Relaxed structures from a DFT study of C on Si's site near the interface of SiO2 on 4H-SiC(1-100)

They can include metastable forms and reference structures, such as a clean host or a free molecule. Learned potentials proposed many of the starting structures, and made any amorphous part.

A periodic cell (C161H8O138Si223, charge -1, net moment 1 μB), relaxed in HSE06:
530
Lattice="12.3112 10.0772 0 -12.3112 10.0772 0 -0.1149 0.7693 25.09" pbc="T T T"
Si -4.684 5.168 0.191
Si 4.532 5.281 0.192
C -4.543 7.075 0.203
C 7.77 7.073 0.212
C -7.7 7.196 0.164
C 1.493 7.186 0.248
C 4.613 7.195 0.165
H -9.27 10.033 0.192
H 3.04 10.031 0.184
Si -4.683 15.245 0.206
Si 4.528 15.36 0.186
Si 1.484 5.296 0.33
Si 1.479 15.372 0.333
C 1.493 17.262 0.254
Si -1.562 5.147 0.366
C -1.567 7.04 0.375
Si -1.565 15.224 0.383
C -1.565 17.115 0.386
Si 3.032 2.788 1.141
C -3.159 4.543 1.138
Si -9.25 7.765 1.143
Si -6.142 7.774 1.065
Si 3.061 7.765 1.139
Si 6.171 7.772 1.067
Si 3.029 12.866 1.134
C -6.233 14.657 1.07
C 6.077 14.657 1.057
Si -0.012 2.649 1.174
Si -3.123 2.698 1.241
C -0.009 4.537 1.183
C 3.039 4.681 1.199
Si -3.096 7.76 1.208
Si -0.03 7.763 1.192
Si 9.217 7.757 1.218
C -9.263 9.633 1.214
C -0.076 9.641 1.208
C 3.047 9.634 1.207
C -6.14 9.658 1.179
C -3.119 9.656 1.199
C 6.173 9.656 1.175
C 9.196 9.653 1.2
Si -0.017 12.729 1.177
Si -6.212 12.772 1.161
Si 6.1 12.771 1.15
C -3.162 14.621 1.158
C -0.01 14.615 1.195
C 3.037 14.759 1.196
Si -0.027 17.838 1.202
C -0.072 19.716 1.214
Si -3.127 12.777 1.253
C 1.533 2.089 2.044
Si -7.715 10.284 2.041
Si 4.596 10.283 2.032
C -7.758 12.183 2.022
C 1.531 12.168 2.039
C 4.553 12.182 2.011
C -1.565 2.082 2.083
Si -10.807 10.274 2.059
Si -4.646 10.271 2.11
Si -1.588 10.267 2.111
Si 1.501 10.275 2.051
Si 7.668 10.269 2.106
Si 10.727 10.264 2.114
C -4.679 12.167 2.091
C -1.568 12.161 2.089
C 7.635 12.165 2.077
Si -6.2 5.221 2.881
Si -3.133 5.215 2.922
Si 6.111 5.221 2.894
C -6.161 7.12 2.86
C -0.03 7.104 2.945
C 3.054 7.142 2.924
C 6.152 7.119 2.863
Si -3.136 15.292 2.944
C 3.057 17.22 2.929
Si -0.03 5.203 2.953
Si 3.047 5.255 2.962
C -3.107 7.111 2.954
Si -0.03 15.281 2.968
Si 3.046 15.333 2.959
C -3.102 17.187 2.965
C -0.023 17.181 2.959
Si -1.569 2.706 3.842
Si 1.516 2.709 3.827
C -4.669 4.597 3.805
C -1.587 4.593 3.816
C 1.508 4.599 3.841
C 4.587 4.606 3.821
Si -4.649 7.74 3.82
Si -1.567 7.735 3.841
Si 7.665 7.736 3.826
Si -7.705 7.757 3.793
Si 1.509 7.751 3.822
Si 4.605 7.755 3.79
C -10.807 9.638 3.835
C -7.713 9.646 3.818
C 1.499 9.64 3.823
C 4.596 9.644 3.808
Si -7.739 12.793 3.816
Si 1.513 12.788 3.823
Si 4.572 12.791 3.803
Si 7.652 12.786 3.836
C -4.674 14.676 3.831
C -1.587 14.671 3.834
C 4.587 14.682 3.809
Si 1.516 17.828 3.837
C -4.645 9.629 3.861
C -1.578 9.624 3.862
C 7.67 9.625 3.857
C 10.738 9.622 3.866
Si -4.663 12.788 3.853
Si -1.572 12.784 3.851
C 1.513 14.678 3.85
Si -1.563 17.81 3.853
Si -0.029 0.187 4.732
C -0.03 2.083 4.712
Si -9.26 10.267 4.713
Si -6.188 10.273 4.726
Si -3.11 10.264 4.747
Si -0.033 10.266 4.725
Si 3.047 10.267 4.697
Si 6.124 10.266 4.714
Si 9.204 10.259 4.744
C -9.265 12.162 4.711
C -6.202 12.167 4.713
C -3.113 12.161 4.732
C -0.029 12.163 4.713
C 3.045 12.163 4.698
C 6.112 12.16 4.691
C 9.2 12.158 4.719
Si -4.658 5.23 5.588
Si -1.584 5.228 5.594
Si 1.494 5.231 5.61
Si 4.583 5.233 5.602
C -7.713 7.129 5.577
C -4.65 7.123 5.593
C -1.576 7.118 5.607
C 1.498 7.125 5.594
C 4.594 7.129 5.572
C 7.666 7.12 5.599
Si -4.666 15.307 5.624
Si -1.583 15.305 5.617
Si 1.506 15.308 5.625
Si 4.588 15.309 5.588
C -1.566 17.195 5.621
C 1.515 17.203 5.616
Si -0.039 2.709 6.484
Si 3.041 2.715 6.484
C -3.115 4.596 6.478
C -0.056 4.598 6.486
C 3.036 4.601 6.48
Si -3.112 7.748 6.494
Si -0.041 7.746 6.496
Si 3.043 7.75 6.463
Si 6.131 7.745 6.479
Si -9.249 7.75 6.491
Si -6.182 7.755 6.481
C -9.259 9.642 6.49
C -6.185 9.645 6.493
C -3.105 9.636 6.511
C -0.037 9.633 6.493
C 3.04 9.637 6.467
C 6.129 9.632 6.479
C 9.212 9.631 6.509
Si -6.191 12.796 6.489
Si -3.11 12.788 6.511
Si -0.039 12.788 6.487
Si 3.041 12.784 6.471
Si 6.122 12.78 6.46
Si 9.205 12.783 6.493
C -6.212 14.682 6.517
C -3.116 14.676 6.506
C -0.043 14.677 6.5
C 3.053 14.676 6.495
C 6.117 14.67 6.464
Si -3.106 17.819 6.505
Si -0.03 17.821 6.512
C -0.03 19.709 6.502
Si 4.584 10.253 7.348
C 4.586 12.15 7.32
C 7.66 12.153 7.348
C -1.565 2.088 7.391
C 1.492 2.082 7.353
Si -10.804 10.267 7.38
Si -7.721 10.285 7.378
Si -4.644 10.275 7.386
Si -1.565 10.27 7.398
Si 1.5 10.267 7.365
Si 7.667 10.258 7.376
Si 10.75 10.266 7.4
C -7.725 12.192 7.362
C -4.653 12.167 7.372
C -1.561 12.168 7.396
C 1.495 12.161 7.35
C -6.17 7.118 8.243
C 3.028 7.128 8.226
C 6.142 7.127 8.242
Si 6.12 15.302 8.233
Si -3.114 5.227 8.26
Si -0.071 5.227 8.267
Si 3.014 5.243 8.258
C -3.113 7.122 8.265
C -0.056 7.119 8.273
Si -6.212 15.322 8.312
Si -3.118 15.305 8.299
Si -0.049 15.304 8.284
Si 3.057 15.302 8.283
C -3.101 17.197 8.276
C -0.034 17.197 8.291
C 3.067 17.199 8.273
Si 1.483 2.703 9.12
C -4.662 4.585 9.092
C 1.461 4.59 9.116
Si -7.685 7.743 9.147
Si 1.496 7.749 9.129
Si 4.59 7.706 9.107
C -7.707 9.629 9.132
C 1.491 9.634 9.137
C 4.584 9.595 9.107
C 7.678 9.622 9.142
Si -7.718 12.838 9.133
Si 1.486 12.775 9.12
Si 4.594 12.772 9.073
Si 7.658 12.771 9.119
C 1.494 14.666 9.145
Si -1.564 2.71 9.18
C -1.599 4.602 9.2
Si -1.591 7.748 9.178
Si 7.671 7.734 9.167
Si -4.644 7.756 9.154
C -10.806 9.634 9.156
C -4.638 9.643 9.153
C -1.559 9.636 9.17
C 10.758 9.636 9.174
Si -4.657 12.802 9.152
Si -1.561 12.792 9.188
C -4.666 14.68 9.152
C -1.575 14.683 9.209
C 4.611 14.664 9.161
Si -1.579 17.822 9.19
Si 1.518 17.823 9.156
C 4.521 4.692 9.259
C -9.262 12.13 9.9
C 3.051 12.117 9.894
C 6.104 12.116 9.946
Si -9.245 10.239 10.01
Si 3.054 10.221 9.985
Si 6.117 10.22 9.99
Si -6.181 10.302 10.017
Si -3.096 10.275 10.047
Si 9.213 10.262 10.042
C 9.194 12.145 10.009
C -6.201 12.193 10.01
C -3.111 12.152 10.014
C -0.016 2.098 10.095
Si -0.027 10.271 10.075
C -0.011 12.174 10.099
Si -0.021 20.349 10.082
C 4.188 5.389 10.608
Si -4.665 5.225 10.839
C 4.552 6.901 10.815
Si 1.472 5.248 10.87
C -7.64 7.11 10.925
C -4.635 7.125 10.93
C 1.486 7.13 10.899
C 7.689 7.107 10.933
Si -4.662 15.271 10.95
Si 1.498 15.309 10.914
C 1.529 17.203 10.93
Si -1.602 5.249 11.008
C -1.611 7.14 10.979
Si -1.559 15.326 11.018
Si 4.656 15.29 10.972
C -1.587 17.227 10.992
C 3.154 4.701 11.545
Si -9.215 12.844 11.567
Si 3.043 12.76 11.593
Si 3.095 7.68 11.702
C 3.073 9.549 11.749
C 6.103 9.57 11.736
Si 6.066 12.727 11.692
C 3.048 14.651 11.729
C -3.197 4.544 11.776
Si 6.128 7.618 11.824
Si -6.134 7.807 11.827
Si -0.042 7.758 11.787
C -9.223 9.577 11.787
C -6.164 9.677 11.767
C -3.081 9.678 11.831
C 9.222 9.68 11.83
Si 9.205 12.74 11.781
Si -3.083 12.756 11.788
Si -6.194 12.867 11.788
C -3.093 14.633 11.801
C 6.209 14.603 11.841
Si -0.02 17.842 11.808
Si 3.119 17.778 11.77
Si -0.003 2.761 11.903
C -0.046 4.648 11.892
Si -3.138 7.809 11.861
C -0.019 9.618 11.866
Si 0 12.821 11.918
C -0.009 14.72 11.924
Si -3.145 17.877 11.863
C -0.005 19.712 11.881
C -5.911 14.624 12.062
C 1.653 2.113 12.614
Si 4.587 10.234 12.62
Si -7.706 10.31 12.639
Si 7.621 10.27 12.642
C 1.628 12.108 12.635
C 4.519 12.136 12.567
C -7.779 12.191 12.577
C 7.594 12.153 12.611
C -1.567 2.085 12.695
Si 1.576 10.2 12.661
Si -10.719 10.262 12.666
Si -4.645 10.322 12.676
C -1.553 12.149 12.703
C -4.658 12.161 12.672
Si -1.542 10.285 12.78
Si 10.764 10.291 12.777
O -3.618 4.904 13.136
O 3.343 6.982 13.179
O -3.381 14.931 13.207
O 3.293 16.989 13.215
Si 3.119 5.375 13.308
O -0.064 7.097 13.288
O -0.056 17.174 13.306
Si 3.001 15.399 13.43
O 6.369 7.443 13.474
O -5.923 7.483 13.452
O -3.336 7.536 13.49
Si 7.15 14.486 13.501
O -3.351 17.619 13.492
Si 0.145 5.503 13.564
Si -4.947 14.456 13.588
Si 0.101 15.578 13.61
H -1.639 2.475 13.719
H -1.64 12.542 13.724
O 7.3 12.87 13.85
O 2.132 2.559 13.915
O 2.134 12.579 13.918
O 1.663 5.249 14.01
H 4.6 9.8 14.031
H -7.678 9.854 14.045
O -4.82 12.831 13.955
Si 3.773 12.834 14.097
Si -8.535 12.881 14.093
O 4.047 4.423 14.248
O -4.687 9.693 14.184
O 1.739 9.689 14.19
O 7.582 9.684 14.164
O -10.568 9.769 14.207
O 1.584 15.319 14.186
Si -4.646 8.073 14.32
Si 7.642 8.056 14.322
O 4.011 14.459 14.298
O -1.475 9.821 14.356
O 10.831 9.84 14.354
O -5.682 5.081 14.839
O -0.807 5.081 14.801
O -0.884 15.166 14.819
O -5.419 15.145 14.964
O -8.132 12.187 15.47
O 4.21 12.156 15.471
Si 1.777 8.982 15.636
Si 1.791 19.107 15.638
O 2.796 7.717 15.731
O 2.822 17.847 15.719
O -4.642 7.798 15.916
O 7.689 7.814 15.927
O 0.251 8.523 15.949
Si -1.113 9.407 15.88
O 0.269 18.623 15.935
Si -1.095 19.507 15.874
Si -0.918 4.688 16.36
O -7.218 6.411 16.448
O 5.096 6.386 16.378
O -1.28 13.154 16.45
Si -0.981 14.742 16.369
Si -6.142 15.235 16.389
Si 6.114 15.228 16.363
O -1.239 3.105 16.452
O -2.342 8.667 16.593
O -2.321 18.779 16.599
O -9.994 10.111 16.737
O 2.31 10.085 16.711
Si -8.302 7.538 16.811
Si 4.016 7.497 16.789
O -0.793 10.679 16.806
O 11.557 10.708 16.782
Si -8.082 12.926 16.901
Si 4.2 12.906 16.903
O -6.784 13.851 16.928
O 4.647 9.001 17.049
O 5.478 13.867 16.962
O 2.999 3.874 17.126
O -2.154 5.441 17.064
O -7.656 9.029 17.08
O 2.947 13.909 17.095
O -2.228 15.485 17.061
O 0.49 4.937 17.159
O -4.863 5.245 17.221
Si -3.791 8.339 17.222
Si 8.545 8.356 17.228
O 0.43 14.987 17.171
O -4.966 15.418 17.446
Si -0.569 2.04 17.465
Si -0.611 12.098 17.472
O 0.976 2.432 17.721
Si 3.617 10.127 17.675
Si -8.686 10.159 17.7
O 0.936 12.483 17.727
Si 1.53 13.985 17.845
Si 1.573 3.933 17.853
O 4.2 11.626 17.902
O -8.089 11.651 17.909
Si -3.491 5.517 17.974
O -4.515 9.621 17.963
O 7.804 9.634 17.962
Si -3.508 15.623 18.042
O 3.314 7.075 18.196
O 3.272 17.2 18.199
O -3.621 7.12 18.314
O -3.551 17.241 18.342
O -1.238 2.136 18.925
O -1.275 12.215 18.934
O -3.417 4.357 19.125
O 3.217 9.573 19.146
O -9.089 9.611 19.173
O -3.382 14.451 19.179
O 1.833 4.332 19.395
O 1.823 14.395 19.379
Si -8.963 8.033 19.538
Si 3.359 8 19.525
Si -4.287 10.203 19.495
Si 8.021 10.205 19.497
O -2.718 9.789 19.637
O 9.591 9.805 19.65
O -4.412 11.865 19.779
O 7.888 11.867 19.776
O -7.493 7.776 20.148
O 4.823 7.767 20.155
Si -3.744 13.329 20.323
Si 8.561 13.332 20.297
O 2.093 7.614 20.428
O -0.604 8.17 20.356
O 2.09 17.719 20.447
O -0.605 18.257 20.362
Si -1.02 2.171 20.527
O -5.3 9.32 20.465
O 7.011 9.317 20.465
Si -1.028 12.243 20.533
Si -1.63 9.381 20.753
Si -1.634 19.464 20.763
Si 1.218 4.346 20.885
Si 1.212 14.423 20.873
O 0.2 3.099 21.022
O -0.769 10.727 21.049
O 0.192 13.178 21.016
O 0.417 15.833 21.047
O -2.402 2.803 21.074
O 0.413 5.75 21.063
Si 0.634 7.357 21.061
Si -6.205 8.079 21.068
Si 6.111 8.072 21.072
O 11.536 10.735 21.06
O -2.405 12.861 21.109
Si 0.629 17.441 21.066
O -5.383 6.689 21.255
O 6.937 6.685 21.264
O -4.523 14.263 21.443
O 7.792 14.274 21.416
O 2.438 4.147 21.965
O -2.618 8.977 21.957
O 9.693 8.972 21.966
O 2.43 14.23 21.958
Si -4.511 5.654 22.162
Si -4.509 15.726 22.177
O -3.074 6.434 22.354
O -3.071 16.505 22.367
O -6.83 8.366 22.525
O 5.487 8.361 22.529
O 0.654 7.91 22.566
O 0.646 17.978 22.577
Si -2.933 7.894 23.078
O -9.374 8.986 23.142
O 2.941 8.991 23.141
Si -2.929 17.966 23.088
Si 2.746 4.512 23.512
Si 2.736 14.593 23.506
Si -7.834 8.941 23.628
Si 4.48 8.939 23.627
O -4.992 5.47 23.714
Si 1.411 8.801 23.658
O -11.55 10.302 23.706
O 0.758 10.306 23.703
O -4.991 15.547 23.73
Si 1.409 18.873 23.663
O 4.095 5.421 23.773
O -7.339 10.502 23.76
O 4.976 10.5 23.756
O 4.084 15.504 23.767
O 1.462 5.425 23.923
O -4.304 8.241 23.92
O 8.01 8.237 23.929
O 10.495 10.946 23.919
O -4.665 10.985 23.886
O -1.823 10.953 23.917
O 7.652 10.978 23.884
O 1.451 15.5 23.925
H -1.627 5.503 24.044
O -1.66 8.113 24.06
H -1.636 15.576 24.062
O -1.657 18.187 24.071
Si -0.328 1.036 24.589
O 2.861 3.268 24.585
Si -0.333 11.118 24.586
Si -6.138 11.201 24.58
Si 6.178 11.198 24.576
Si -3.244 11.291 24.628
Si 9.073 11.284 24.628
O 2.857 13.347 24.578
O -0.09 2.652 24.787
O -0.098 12.734 24.787
O -6.351 12.808 24.772
O 5.964 12.805 24.762
O -3.234 12.91 24.841
O 9.083 12.904 24.832
